Relaxed structures from a DFT study of an adlayer of atomic Si on Si-terminated hexagonal MoSi2(10-11)

They can include metastable forms and reference structures, such as a clean host or a free molecule. Learned potentials proposed many of the starting structures, and made any amorphous part.

A slab (Mo18Si50), relaxed in rev-vdW-DF2 with the first 27 atoms held:
68
Lattice="10.3614 0 0 -1.1248 10.3002 0 0 0 22.5" pbc="T T F"
Si 4.466 0.665 6
Si 9.451 2.389 6.018
Si 7.545 4.098 6
Si 2.169 5.822 6.018
Si 0.262 7.532 6
Si 5.248 9.255 6.018
Si 1.502 1.751 6.596
Si 4.58 5.184 6.596
Si 7.659 8.617 6.596
Si 7.383 1.099 7.139
Mo 5.476 2.832 7.148
Si 0.1 4.532 7.139
Mo 8.555 6.265 7.148
Si 3.179 7.965 7.139
Mo 1.273 9.699 7.148
Mo 9.818 0.487 7.717
Mo 2.536 3.92 7.717
Mo 5.614 7.354 7.717
Si 3.408 1.566 8.296
Mo 8.417 3.292 8.287
Si 6.487 4.999 8.296
Mo 1.134 6.726 8.287
Si -0.796 8.433 8.296
Mo 4.213 10.159 8.287
Si 0.491 2.657 8.839
Si 3.57 6.09 8.839
Si 6.649 9.524 8.839
Si 1.398 0.354 9.346
Si 4.467 3.8 9.32
Si 6.343 2.088 9.407
Si 9.433 5.53 9.411
Si 7.547 7.229 9.368
Si 2.161 8.945 9.393
Si 8.746 1.451 10.04
Si 1.463 4.884 10.041
Si 4.556 8.347 10.053
Si 7.34 4.228 10.542
Mo 5.422 5.976 10.502
Si 4.273 0.776 10.55
Mo 2.358 2.534 10.552
Si 0.063 7.684 10.589
Mo 8.509 9.404 10.565
Mo 2.527 7.047 11.116
Mo 6.721 0.243 11.248
Mo 9.791 3.609 11.211
Mo 5.262 3.053 11.575
Mo 8.341 6.405 11.644
Mo 1.088 9.906 11.642
Si 0.33 1.232 11.692
Si 3.402 4.684 11.704
Si 6.446 8.084 11.737
Si 0.376 5.847 12.243
Si 7.676 2.451 12.278
Si 3.371 9.204 12.309
Si 6.202 5.297 12.848
Si 8.722 0.034 12.935
Si 3.293 1.689 12.859
Si 1.474 3.497 12.874
Si 4.44 6.9 12.902
Si 9.184 8.428 12.953
Si 5.603 1.318 13.533
Si 8.727 4.533 13.539
Si 2.22 5.815 13.769
Si 5.273 9.241 13.785
Si 9.916 2.189 13.887
Si 0.921 8.67 14.025
Si 1.531 0.698 14.062
Si 6.544 3.412 14.233

A slab (Mo18Si52), relaxed in rev-vdW-DF2 with the first 27 atoms held:
70
Lattice="10.3614 0 0 -1.1248 10.3002 0 0 0 22.5" pbc="T T F"
Si 4.466 0.665 6
Si 9.451 2.389 6.018
Si 7.545 4.098 6
Si 2.169 5.822 6.018
Si 0.262 7.532 6
Si 5.248 9.255 6.018
Si 1.502 1.751 6.596
Si 4.58 5.184 6.596
Si 7.659 8.617 6.596
Si 7.383 1.099 7.139
Mo 5.476 2.832 7.148
Si 0.1 4.532 7.139
Mo 8.555 6.265 7.148
Si 3.179 7.965 7.139
Mo 1.273 9.699 7.148
Mo 9.818 0.487 7.717
Mo 2.536 3.92 7.717
Mo 5.614 7.354 7.717
Si 3.408 1.566 8.296
Mo 8.417 3.292 8.287
Si 6.487 4.999 8.296
Mo 1.134 6.726 8.287
Si -0.796 8.433 8.296
Mo 4.213 10.159 8.287
Si 0.491 2.657 8.839
Si 3.57 6.09 8.839
Si 6.649 9.524 8.839
Si 4.472 3.787 9.347
Si 1.389 0.371 9.387
Si 6.354 2.069 9.411
Si 9.43 5.522 9.397
Si 7.532 7.234 9.382
Si 2.17 8.955 9.409
Si 8.765 1.45 10.007
Si 1.512 4.874 10.012
Si 4.595 8.312 10.031
Si 7.348 4.215 10.538
Mo 5.434 5.964 10.53
Si 0.072 7.683 10.505
Mo 8.511 9.419 10.536
Si 4.263 0.784 10.561
Mo 2.361 2.538 10.563
Mo 6.692 0.21 11.244
Mo 9.793 3.651 11.176
Mo 2.492 7.061 11.161
Mo 5.326 2.995 11.607
Si 3.444 4.641 11.727
Mo 8.368 6.423 11.654
Mo 1.093 9.913 11.714
Si 0.238 1.259 11.796
Si 6.451 8.121 11.84
Si 0.432 5.815 12.134
Si 7.773 2.371 12.255
Si 3.534 9.155 12.257
Si 9.399 8.655 12.726
Si 8.674 0.068 12.917
Si 3.245 1.918 12.909
Si 6.249 5.17 12.857
Si 4.615 6.899 12.926
Si 1.216 3.533 12.952
Si 5.571 1.135 13.46
Si 8.757 4.498 13.459
Si 1.398 7.659 13.561
Si 2.598 5.54 13.788
Si 1.282 0.437 14.163
Si 6.628 3.231 14.233
Si 9.453 6.826 14.241
Si 2.373 9.754 14.269
Si 2.034 2.6 14.931
Si 8.588 9.421 14.929

A slab (Mo18Si52), relaxed in rev-vdW-DF2 with the first 27 atoms held:
70
Lattice="10.3614 0 0 -1.1248 10.3002 0 0 0 22.5" pbc="T T F"
Si 4.466 0.665 6
Si 9.451 2.389 6.018
Si 7.545 4.098 6
Si 2.169 5.822 6.018
Si 0.262 7.532 6
Si 5.248 9.255 6.018
Si 1.502 1.751 6.596
Si 4.58 5.184 6.596
Si 7.659 8.617 6.596
Si 7.383 1.099 7.139
Mo 5.476 2.832 7.148
Si 0.1 4.532 7.139
Mo 8.555 6.265 7.148
Si 3.179 7.965 7.139
Mo 1.273 9.699 7.148
Mo 9.818 0.487 7.717
Mo 2.536 3.92 7.717
Mo 5.614 7.354 7.717
Si 3.408 1.566 8.296
Mo 8.417 3.292 8.287
Si 6.487 4.999 8.296
Mo 1.134 6.726 8.287
Si -0.796 8.433 8.296
Mo 4.213 10.159 8.287
Si 0.491 2.657 8.839
Si 3.57 6.09 8.839
Si 6.649 9.524 8.839
Si 7.557 7.229 9.327
Si 1.394 0.341 9.366
Si 6.36 2.072 9.387
Si 4.471 3.789 9.351
Si 9.437 5.536 9.387
Si 2.163 8.941 9.403
Si 1.438 4.909 10.047
Si 4.555 8.314 10.026
Si 8.753 1.47 10.063
Si 7.354 4.183 10.518
Mo 5.427 5.956 10.538
Si 4.296 0.793 10.557
Mo 2.325 2.525 10.593
Si 0.083 7.676 10.606
Mo 8.528 9.397 10.553
Mo 6.769 0.173 11.132
Mo 9.779 3.681 11.149
Mo 2.551 7.054 11.193
Mo 5.236 3.021 11.621
Si 3.337 4.698 11.636
Mo 8.339 6.447 11.557
Si 0.314 1.224 11.695
Si 6.438 8.055 11.702
Mo 1.134 9.872 11.672
Si 7.528 2.359 12.314
Si 0.278 5.825 12.276
Si 3.509 9.314 12.25
Si 6.35 5 12.732
Si 3.316 1.684 12.844
Si 1.257 3.362 12.875
Si 4.519 6.88 12.918
Si 7.538 10.243 12.924
Si 9.056 8.32 12.99
Si 8.912 3.63 13.673
Si 5.382 9.165 13.731
Si 1.927 6.502 13.796
Si 4.214 3.98 13.872
Si 0.814 8.598 13.929
Si 10.062 1.528 14.095
Si 7.99 5.854 14.238
Si 1.895 0.583 14.393
Si 2.06 4.298 14.899
Si 5.453 5.791 14.938

A slab (Mo18Si52), relaxed in rev-vdW-DF2 with the first 27 atoms held:
70
Lattice="10.3614 0 0 -1.1248 10.3002 0 0 0 22.5" pbc="T T F"
Si 4.466 0.665 6
Si 9.451 2.389 6.018
Si 7.545 4.098 6
Si 2.169 5.822 6.018
Si 0.262 7.532 6
Si 5.248 9.255 6.018
Si 1.502 1.751 6.596
Si 4.58 5.184 6.596
Si 7.659 8.617 6.596
Si 7.383 1.099 7.139
Mo 5.476 2.832 7.148
Si 0.1 4.532 7.139
Mo 8.555 6.265 7.148
Si 3.179 7.965 7.139
Mo 1.273 9.699 7.148
Mo 9.818 0.487 7.717
Mo 2.536 3.92 7.717
Mo 5.614 7.354 7.717
Si 3.408 1.566 8.296
Mo 8.417 3.292 8.287
Si 6.487 4.999 8.296
Mo 1.134 6.726 8.287
Si -0.796 8.433 8.296
Mo 4.213 10.159 8.287
Si 0.491 2.657 8.839
Si 3.57 6.09 8.839
Si 6.649 9.524 8.839
Si 1.376 0.37 9.371
Si 6.349 2.083 9.41
Si 4.473 3.793 9.35
Si 9.437 5.532 9.395
Si 7.544 7.231 9.37
Si 2.157 8.952 9.389
Si 8.761 1.447 10.028
Si 1.491 4.865 10.036
Si 4.587 8.33 10.035
Mo 2.392 2.516 10.505
Si 7.345 4.208 10.537
Mo 5.418 5.972 10.533
Si 0.048 7.71 10.54
Si 4.258 0.79 10.55
Mo 8.504 9.409 10.594
Mo 9.781 3.641 11.137
Mo 2.508 7.084 11.191
Mo 6.661 0.211 11.251
Mo 5.321 3.029 11.639
Mo 8.363 6.391 11.646
Si 3.371 4.645 11.721
Mo 1.067 9.89 11.655
Si 0.338 1.355 11.767
Si 6.509 8.099 11.777
Si 0.389 5.824 12.155
Si 3.444 9.209 12.205
Si 7.79 2.388 12.295
Si 8.787 0.138 12.876
Si 3.097 2.27 12.881
Si 6.208 5.218 12.872
Si 4.548 6.901 12.9
Si 9.302 8.323 13.034
Si 5.465 1.275 13.487
Si 0.568 3.766 13.476
Si 8.716 4.572 13.462
Si 1.368 7.98 13.475
Si 2.332 5.721 13.788
Si 5.364 9.17 13.783
Si 1.075 0.618 14.065
Si 2.262 10.13 14.164
Si 6.613 3.305 14.282
Si 8.507 9.54 14.945
Si 1.987 2.664 14.983

A slab (Mo18Si52), relaxed in rev-vdW-DF2 with the first 27 atoms held:
70
Lattice="10.3614 0 0 -1.1248 10.3002 0 0 0 22.5" pbc="T T F"
Si 4.466 0.665 6
Si 9.451 2.389 6.018
Si 7.545 4.098 6
Si 2.169 5.822 6.018
Si 0.262 7.532 6
Si 5.248 9.255 6.018
Si 1.502 1.751 6.596
Si 4.58 5.184 6.596
Si 7.659 8.617 6.596
Si 7.383 1.099 7.139
Mo 5.476 2.832 7.148
Si 0.1 4.532 7.139
Mo 8.555 6.265 7.148
Si 3.179 7.965 7.139
Mo 1.273 9.699 7.148
Mo 9.818 0.487 7.717
Mo 2.536 3.92 7.717
Mo 5.614 7.354 7.717
Si 3.408 1.566 8.296
Mo 8.417 3.292 8.287
Si 6.487 4.999 8.296
Mo 1.134 6.726 8.287
Si -0.796 8.433 8.296
Mo 4.213 10.159 8.287
Si 0.491 2.657 8.839
Si 3.57 6.09 8.839
Si 6.649 9.524 8.839
Si 1.382 0.352 9.4
Si 6.347 2.085 9.406
Si 4.462 3.804 9.379
Si 9.451 5.527 9.389
Si 7.53 7.229 9.412
Si 2.169 8.943 9.404
Si 8.776 1.43 9.977
Si 1.537 4.856 9.982
Si 4.598 8.321 10.017
Si 7.34 4.238 10.522
Mo 5.451 5.988 10.536
Si 0.062 7.652 10.528
Si 4.259 0.776 10.555
Mo 2.358 2.501 10.571
Mo 8.526 9.394 10.575
Mo 9.787 3.653 11.093
Mo 6.682 0.224 11.208
Mo 2.516 7.061 11.165
Mo 5.311 3.018 11.636
Mo 8.384 6.399 11.736
Mo 1.103 9.85 11.739
Si 0.266 1.276 11.774
Si 3.343 4.648 11.863
Si 6.425 8.134 11.868
Si 0.514 5.76 12.13
Si 7.776 2.375 12.182
Si 3.567 9.174 12.245
Si 8.677 0.199 12.863
Si 3.265 1.923 12.916
Si 1.284 3.573 12.893
Si 6.195 5.19 12.893
Si 4.524 6.912 12.91
Si 9.405 8.628 12.862
Si 5.61 1.137 13.447
Si 8.859 4.323 13.364
Si 1.535 7.736 13.463
Si 1.265 0.481 14.119
Si 6.675 3.24 14.22
Si -0.569 6.348 14.246
Si 7.629 7.4 14.282
Si 2.414 9.847 14.264
Si 2.013 2.631 14.907
Si 8.385 9.703 14.911

A slab (Mo18Si54), relaxed in rev-vdW-DF2 with the first 27 atoms held:
72
Lattice="10.3614 0 0 -1.1248 10.3002 0 0 0 22.5" pbc="T T F"
Si 4.466 0.665 6
Si 9.451 2.389 6.018
Si 7.545 4.098 6
Si 2.169 5.822 6.018
Si 0.262 7.532 6
Si 5.248 9.255 6.018
Si 1.502 1.751 6.596
Si 4.58 5.184 6.596
Si 7.659 8.617 6.596
Si 7.383 1.099 7.139
Mo 5.476 2.832 7.148
Si 0.1 4.532 7.139
Mo 8.555 6.265 7.148
Si 3.179 7.965 7.139
Mo 1.273 9.699 7.148
Mo 9.818 0.487 7.717
Mo 2.536 3.92 7.717
Mo 5.614 7.354 7.717
Si 3.408 1.566 8.296
Mo 8.417 3.292 8.287
Si 6.487 4.999 8.296
Mo 1.134 6.726 8.287
Si -0.796 8.433 8.296
Mo 4.213 10.159 8.287
Si 0.491 2.657 8.839
Si 3.57 6.09 8.839
Si 6.649 9.524 8.839
Si 1.383 0.358 9.403
Si 6.368 2.08 9.394
Si 4.462 3.791 9.403
Si 9.447 5.514 9.393
Si 7.541 7.225 9.403
Si 2.165 8.947 9.394
Si 8.799 1.431 9.981
Si 1.517 4.864 9.981
Si 4.596 8.297 9.981
Si 4.267 0.78 10.524
Si 7.346 4.213 10.524
Si 0.063 7.647 10.524
Mo 2.375 2.522 10.574
Mo 5.453 5.955 10.575
Mo 8.533 9.389 10.574
Mo 6.695 0.199 11.139
Mo 9.773 3.632 11.138
Mo 2.491 7.065 11.139
Mo 5.333 2.988 11.726
Mo 8.412 6.422 11.726
Mo 1.129 9.855 11.726
Si 0.285 1.263 11.844
Si 3.363 4.695 11.844
Si 6.442 8.129 11.844
Si 7.787 2.306 12.177
Si 0.504 5.74 12.175
Si 3.583 9.173 12.176
Si -0.922 8.64 12.85
Si 8.647 0.168 12.876
Si 3.281 1.775 12.851
Si 1.361 3.601 12.878
Si 6.361 5.206 12.85
Si 4.442 7.035 12.877
Si 5.7 0.901 13.437
Si 8.781 4.334 13.437
Si 1.497 7.768 13.438
Si 1.334 0.517 14.207
Si 4.414 3.947 14.206
Si 7.493 7.382 14.208
Si 6.647 2.95 14.26
Si -0.638 6.383 14.26
Si 2.44 9.819 14.259
Si 2.187 2.758 14.895
Si 5.267 6.19 14.895
Si 8.345 9.624 14.895

A slab (Mo18Si54), relaxed in rev-vdW-DF2 with the first 27 atoms held:
72
Lattice="10.3614 0 0 -1.1248 10.3002 0 0 0 22.5" pbc="T T F"
Si 4.466 0.665 6
Si 9.451 2.389 6.018
Si 7.545 4.098 6
Si 2.169 5.822 6.018
Si 0.262 7.532 6
Si 5.248 9.255 6.018
Si 1.502 1.751 6.596
Si 4.58 5.184 6.596
Si 7.659 8.617 6.596
Si 7.383 1.099 7.139
Mo 5.476 2.832 7.148
Si 0.1 4.532 7.139
Mo 8.555 6.265 7.148
Si 3.179 7.965 7.139
Mo 1.273 9.699 7.148
Mo 9.818 0.487 7.717
Mo 2.536 3.92 7.717
Mo 5.614 7.354 7.717
Si 3.408 1.566 8.296
Mo 8.417 3.292 8.287
Si 6.487 4.999 8.296
Mo 1.134 6.726 8.287
Si -0.796 8.433 8.296
Mo 4.213 10.159 8.287
Si 0.491 2.657 8.839
Si 3.57 6.09 8.839
Si 6.649 9.524 8.839
Si 1.391 0.348 9.391
Si 6.367 2.081 9.397
Si 4.463 3.793 9.392
Si 9.446 5.512 9.398
Si 7.541 7.231 9.375
Si 2.166 8.95 9.388
Si 8.799 1.432 9.999
Si 1.485 4.891 10.028
Si 4.591 8.298 9.985
Si 4.274 0.782 10.526
Si 7.379 4.239 10.526
Si 0.056 7.606 10.534
Mo 2.379 2.536 10.572
Mo 5.443 5.954 10.562
Mo 8.539 9.382 10.561
Mo 9.807 3.583 11.121
Mo 2.502 7.087 11.091
Mo 6.718 0.208 11.188
Mo 8.351 6.448 11.644
Si 0.319 1.202 11.746
Mo 5.319 2.998 11.722
Mo 1.133 9.85 11.72
Si 3.377 4.727 11.808
Si 6.413 8.104 11.882
Si 7.731 2.381 12.166
Si 3.575 9.18 12.18
Si 0.313 5.796 12.413
Si 3.257 1.767 12.846
Si 1.412 3.689 12.841
Si 6.333 5.171 12.835
Si 4.374 7.014 12.849
Si 8.669 0.07 12.887
Si -0.912 8.499 12.86
Si 5.69 0.931 13.449
Si 1.497 7.693 13.38
Si 9.584 2.514 13.729
Si 8.646 5.15 13.973
Si 1.342 0.502 14.205
Si 4.378 3.934 14.228
Si 7.482 7.23 14.2
Si 6.565 2.972 14.348
Si 2.436 9.771 14.253
Si 2.178 2.783 14.886
Si 5.179 6.207 14.869
Si 8.368 9.442 14.906

A slab (Mo18Si54), relaxed in rev-vdW-DF2 with the first 27 atoms held:
72
Lattice="10.3614 0 0 -1.1248 10.3002 0 0 0 22.5" pbc="T T F"
Si 4.466 0.665 6
Si 9.451 2.389 6.018
Si 7.545 4.098 6
Si 2.169 5.822 6.018
Si 0.262 7.532 6
Si 5.248 9.255 6.018
Si 1.502 1.751 6.596
Si 4.58 5.184 6.596
Si 7.659 8.617 6.596
Si 7.383 1.099 7.139
Mo 5.476 2.832 7.148
Si 0.1 4.532 7.139
Mo 8.555 6.265 7.148
Si 3.179 7.965 7.139
Mo 1.273 9.699 7.148
Mo 9.818 0.487 7.717
Mo 2.536 3.92 7.717
Mo 5.614 7.354 7.717
Si 3.408 1.566 8.296
Mo 8.417 3.292 8.287
Si 6.487 4.999 8.296
Mo 1.134 6.726 8.287
Si -0.796 8.433 8.296
Mo 4.213 10.159 8.287
Si 0.491 2.657 8.839
Si 3.57 6.09 8.839
Si 6.649 9.524 8.839
Si 4.492 3.773 9.348
Si 1.378 0.35 9.365
Si 6.368 2.082 9.4
Si 9.432 5.521 9.398
Si 7.557 7.215 9.364
Si 2.162 8.95 9.386
Si 8.74 1.465 10.023
Si 1.463 4.874 10.002
Si 4.585 8.291 9.985
Si 4.299 0.784 10.539
Si 0.097 7.672 10.524
Mo 8.526 9.404 10.522
Mo 2.333 2.523 10.56
Si 7.372 4.236 10.639
Mo 5.47 5.923 10.583
Mo 2.548 7.028 11.082
Mo 6.732 0.133 11.221
Mo 9.831 3.64 11.157
Mo 5.301 2.936 11.635
Si 3.402 4.606 11.629
Si 0.217 1.256 11.697
Mo 8.421 6.513 11.667
Si 6.483 8.08 11.742
Mo 1.065 9.907 11.679
Si 0.358 5.871 12.235
Si 3.38 9.167 12.185
Si 7.652 2.361 12.315
Si 3.299 1.779 12.731
Si 4.458 6.883 12.684
Si -0.865 8.563 12.746
Si 8.716 0.071 12.829
Si 1.389 3.508 12.902
Si 5.782 4.792 13.196
Si 2.293 5.769 13.531
Si 4.881 10.292 13.716
Si 9.242 3.204 13.798
Si 7.986 5.213 13.917
Si 0.985 0.464 13.99
Si 7.661 7.458 14.158
Si 2.245 10.135 14.201
Si 4.965 2.1 14.423
Si 5.336 8.026 14.518
Si 8.339 9.615 14.947
Si 4.309 5.811 14.953
Si 0.874 2.635 15.081

A slab (Mo18Si54), relaxed in rev-vdW-DF2 with the first 27 atoms held:
72
Lattice="10.3614 0 0 -1.1248 10.3002 0 0 0 22.5" pbc="T T F"
Si 4.466 0.665 6
Si 9.451 2.389 6.018
Si 7.545 4.098 6
Si 2.169 5.822 6.018
Si 0.262 7.532 6
Si 5.248 9.255 6.018
Si 1.502 1.751 6.596
Si 4.58 5.184 6.596
Si 7.659 8.617 6.596
Si 7.383 1.099 7.139
Mo 5.476 2.832 7.148
Si 0.1 4.532 7.139
Mo 8.555 6.265 7.148
Si 3.179 7.965 7.139
Mo 1.273 9.699 7.148
Mo 9.818 0.487 7.717
Mo 2.536 3.92 7.717
Mo 5.614 7.354 7.717
Si 3.408 1.566 8.296
Mo 8.417 3.292 8.287
Si 6.487 4.999 8.296
Mo 1.134 6.726 8.287
Si -0.796 8.433 8.296
Mo 4.213 10.159 8.287
Si 0.491 2.657 8.839
Si 3.57 6.09 8.839
Si 6.649 9.524 8.839
Si 1.377 0.359 9.391
Si 6.372 2.07 9.412
Si 4.46 3.791 9.378
Si 9.445 5.5 9.393
Si 7.559 7.22 9.355
Si 2.167 8.959 9.379
Si 8.792 1.444 10.014
Si 1.481 4.888 10.019
Si 4.612 8.294 9.983
Si 4.285 0.825 10.547
Mo 2.343 2.531 10.549
Si 7.346 4.201 10.532
Si 0.074 7.634 10.505
Mo 5.458 5.951 10.565
Mo 8.535 9.39 10.564
Mo 2.537 7.088 11.101
Mo 6.713 0.187 11.197
Mo 9.759 3.645 11.187
Mo 8.396 6.445 11.625
Mo 5.272 3.028 11.705
Si 6.478 8.082 11.747
Mo 1.116 9.858 11.708
Si 0.288 1.288 11.84
Si 3.297 4.669 11.8
Si 3.513 9.205 12.098
Si 7.728 2.372 12.275
Si 0.425 5.831 12.313
Si 8.763 0.106 12.849
Si 3.252 1.773 12.796
Si 6.359 5.135 12.845
Si 4.371 6.849 12.826
Si -0.9 8.482 12.833
Si 1.359 3.643 12.884
Si 1.511 7.687 13.395
Si 8.696 4.621 13.563
Si 5.852 0.11 13.82
Si 5.863 8.344 14.132
Si 1.318 0.503 14.2
Si 4.404 3.679 14.187
Si 7.919 6.994 14.231
Si 6.409 2.402 14.252
Si 2.336 9.746 14.264
Si 2.14 2.733 14.894
Si 5.227 5.967 14.902
Si 8.453 9.508 14.908

A slab (Mo18Si56), relaxed in rev-vdW-DF2 with the first 27 atoms held:
74
Lattice="10.3614 0 0 -1.1248 10.3002 0 0 0 22.5" pbc="T T F"
Si 4.466 0.665 6
Si 9.451 2.389 6.018
Si 7.545 4.098 6
Si 2.169 5.822 6.018
Si 0.262 7.532 6
Si 5.248 9.255 6.018
Si 1.502 1.751 6.596
Si 4.58 5.184 6.596
Si 7.659 8.617 6.596
Si 7.383 1.099 7.139
Mo 5.476 2.832 7.148
Si 0.1 4.532 7.139
Mo 8.555 6.265 7.148
Si 3.179 7.965 7.139
Mo 1.273 9.699 7.148
Mo 9.818 0.487 7.717
Mo 2.536 3.92 7.717
Mo 5.614 7.354 7.717
Si 3.408 1.566 8.296
Mo 8.417 3.292 8.287
Si 6.487 4.999 8.296
Mo 1.134 6.726 8.287
Si -0.796 8.433 8.296
Mo 4.213 10.159 8.287
Si 0.491 2.657 8.839
Si 3.57 6.09 8.839
Si 6.649 9.524 8.839
Si 1.401 0.345 9.38
Si 6.367 2.074 9.384
Si 4.481 3.781 9.365
Si 9.436 5.508 9.391
Si 7.548 7.228 9.376
Si 2.168 8.935 9.399
Si 8.793 1.434 9.978
Si 1.502 4.866 9.986
Si 4.582 8.293 9.972
Si 4.273 0.771 10.531
Si 7.356 4.237 10.524
Si 0.067 7.659 10.533
Mo 2.369 2.523 10.588
Mo 5.44 5.955 10.561
Mo 8.54 9.403 10.568
Mo 6.711 0.195 11.14
Mo 9.781 3.615 11.179
Mo 2.486 7.047 11.173
Si 0.347 1.207 11.698
Mo 5.335 2.98 11.716
Si 3.449 4.67 11.684
Mo 8.377 6.442 11.698
Mo 1.149 9.847 11.748
Si 6.449 8.127 11.779
Si 7.742 2.328 12.147
Si 0.417 5.755 12.17
Si 3.595 9.16 12.204
Si 1.416 3.534 12.841
Si 6.348 5.192 12.831
Si 8.554 0.07 12.876
Si 3.312 1.743 12.869
Si 4.546 7.051 12.85
Si -0.942 8.681 12.851
Si 5.727 0.894 13.441
Si 8.779 4.296 13.544
Si 1.447 7.773 13.54
Si 2.56 5.546 13.835
Si 9.841 2.037 13.871
Si 1.429 0.418 14.229
Si 4.473 3.906 14.237
Si 7.481 7.353 14.162
Si 6.669 2.922 14.281
Si -0.682 6.397 14.276
Si 2.572 9.759 14.316
Si 2.279 2.695 14.909
Si 5.355 6.197 14.896
Si 8.307 9.558 14.904

A slab (Mo18Si56), relaxed in rev-vdW-DF2 with the first 27 atoms held:
74
Lattice="10.3614 0 0 -1.1248 10.3002 0 0 0 22.5" pbc="T T F"
Si 4.466 0.665 6
Si 9.451 2.389 6.018
Si 7.545 4.098 6
Si 2.169 5.822 6.018
Si 0.262 7.532 6
Si 5.248 9.255 6.018
Si 1.502 1.751 6.596
Si 4.58 5.184 6.596
Si 7.659 8.617 6.596
Si 7.383 1.099 7.139
Mo 5.476 2.832 7.148
Si 0.1 4.532 7.139
Mo 8.555 6.265 7.148
Si 3.179 7.965 7.139
Mo 1.273 9.699 7.148
Mo 9.818 0.487 7.717
Mo 2.536 3.92 7.717
Mo 5.614 7.354 7.717
Si 3.408 1.566 8.296
Mo 8.417 3.292 8.287
Si 6.487 4.999 8.296
Mo 1.134 6.726 8.287
Si -0.796 8.433 8.296
Mo 4.213 10.159 8.287
Si 0.491 2.657 8.839
Si 3.57 6.09 8.839
Si 6.649 9.524 8.839
Si 1.387 0.348 9.357
Si 6.37 2.084 9.404
Si 4.483 3.778 9.389
Si 9.448 5.517 9.38
Si 7.542 7.222 9.371
Si 2.175 8.934 9.396
Si 8.779 1.419 9.958
Si 1.541 4.857 9.971
Si 4.585 8.297 10.022
Si 4.32 0.782 10.549
Si 0.088 7.695 10.515
Mo 8.517 9.388 10.538
Mo 2.388 2.516 10.565
Si 7.373 4.231 10.55
Mo 5.457 5.947 10.575
Mo 9.8 3.611 11.104
Mo 6.74 0.157 11.162
Mo 2.497 7.048 11.206
Si 0.258 1.223 11.738
Mo 5.387 2.959 11.696
Mo 8.388 6.479 11.715
Mo 1.1 9.887 11.666
Si 3.428 4.579 11.815
Si 6.444 8.097 11.795
Si 0.4 5.774 12.024
Si 7.817 2.321 12.151
Si 3.443 9.226 12.271
Si 1.362 3.441 12.728
Si -0.891 8.645 12.747
Si 3.295 1.679 12.768
Si 4.379 6.761 12.816
Si 8.71 0.164 12.862
Si 6.414 5.247 12.863
Si 6.122 0.068 13.706
Si 9.354 3.354 13.873
Si 1.567 6.596 13.924
Si 1.336 0.413 14.107
Si 6.737 3.293 14.128
Si 9.526 5.751 14.141
Si 1.853 8.991 14.115
Si 7.879 7.415 14.177
Si 2.973 4.66 14.338
Si 5.627 8.151 14.342
Si 4.863 1.923 14.583
Si 5.1 5.86 14.938
Si 8.497 9.679 14.899
Si 1.19 2.7 14.963

A slab (Mo18Si56), relaxed in rev-vdW-DF2 with the first 27 atoms held:
74
Lattice="10.3614 0 0 -1.1248 10.3002 0 0 0 22.5" pbc="T T F"
Si 4.466 0.665 6
Si 9.451 2.389 6.018
Si 7.545 4.098 6
Si 2.169 5.822 6.018
Si 0.262 7.532 6
Si 5.248 9.255 6.018
Si 1.502 1.751 6.596
Si 4.58 5.184 6.596
Si 7.659 8.617 6.596
Si 7.383 1.099 7.139
Mo 5.476 2.832 7.148
Si 0.1 4.532 7.139
Mo 8.555 6.265 7.148
Si 3.179 7.965 7.139
Mo 1.273 9.699 7.148
Mo 9.818 0.487 7.717
Mo 2.536 3.92 7.717
Mo 5.614 7.354 7.717
Si 3.408 1.566 8.296
Mo 8.417 3.292 8.287
Si 6.487 4.999 8.296
Mo 1.134 6.726 8.287
Si -0.796 8.433 8.296
Mo 4.213 10.159 8.287
Si 0.491 2.657 8.839
Si 3.57 6.09 8.839
Si 6.649 9.524 8.839
Si 1.395 0.357 9.358
Si 6.373 2.07 9.403
Si 4.476 3.776 9.361
Si 9.432 5.507 9.386
Si 7.554 7.221 9.357
Si 2.159 8.95 9.379
Si 8.784 1.427 9.987
Si 1.464 4.886 10.01
Si 4.596 8.29 9.985
Si 4.307 0.807 10.53
Si 0.068 7.636 10.505
Mo 2.377 2.54 10.551
Si 7.375 4.24 10.564
Mo 5.446 5.939 10.586
Mo 8.539 9.38 10.573
Mo 6.738 0.16 11.187
Mo 9.8 3.593 11.159
Mo 2.489 7.068 11.167
Mo 1.125 9.894 11.642
Si 0.294 1.228 11.726
Mo 5.312 2.994 11.728
Si 3.369 4.633 11.675
Mo 8.398 6.466 11.655
Si 6.489 8.096 11.765
Si 3.494 9.223 12.147
Si 7.714 2.36 12.187
Si 0.322 5.782 12.264
Si 4.453 6.882 12.714
Si 3.308 1.761 12.777
Si 1.337 3.519 12.835
Si -0.859 8.496 12.84
Si 8.75 0.098 12.852
Si 6.219 5.068 12.922
Si 1.428 7.982 13.489
Si 2.292 5.731 13.74
Si 6.024 0.069 13.776
Si 9.384 2.836 13.921
Si 8.361 5.094 13.936
Si 1.149 0.596 14.035
Si 4.401 3.514 14.23
Si 2.372 10.065 14.248
Si 6.474 2.375 14.336
Si 7.904 7.336 14.317
Si 5.699 8.165 14.27
Si 2.075 2.702 14.911
Si 4.66 5.906 14.887
Si 8.494 9.638 14.938
